Relaxed crystal structures

Mo9NiSi6 (I-42m), relaxed in r2SCAN:
{"group": "I-42m", "cell": {"a": 9.54, "c": 4.898}, "sites": [["Mo", "2a", 0, 0, 0], ["Mo", "16j", 0.078, 0.2756, 0.2487], ["Ni", "2b", 0, 0, 0.5], ["Si", "4c", 0, 0.5, 0], ["Si", "8i", 0.1602, 0.1602, 0.7273]]}

Mo5As4 (I4/m), relaxed in r2SCAN:
{"group": "I4/m", "cell": {"a": 9.619, "c": 3.296}, "sites": [["Mo", "2a", 0, 0, 0], ["Mo", "8h", 0.2989, 0.38, 0], ["As", "8h", 0.0579, 0.2847, 0]]}

HfMoAl (Amm2), relaxed in r2SCAN:
{"group": "Amm2", "cell": {"a": 8.714, "b": 5.263, "c": 9.166}, "sites": [["Hf", "4c", 0.185, 0, 0], ["Hf", "4c", 0.3142, 0, 0.3359], ["Mo", "2a", 0, 0, 0.5011], ["Mo", "2b", 0.5, 0, 0.8397], ["Mo", "4d", 0, 0.2423, 0.2575], ["Al", "4c", 0.2508, 0, 0.6745], ["Al", "4e", 0.5, 0.2449, 0.0847]]}

HfMoAl (Cmcm), relaxed in r2SCAN:
{"group": "Cmcm", "cell": {"a": 5.249, "b": 9.255, "c": 8.668}, "sites": [["Hf", "8f", 0, 0.3372, 0.0653], ["Al", "4a", 0, 0, 0], ["Al", "4c", 0, 0.8328, 0.25], ["Mo", "8g", 0.2633, 0.0841, 0.25]]}
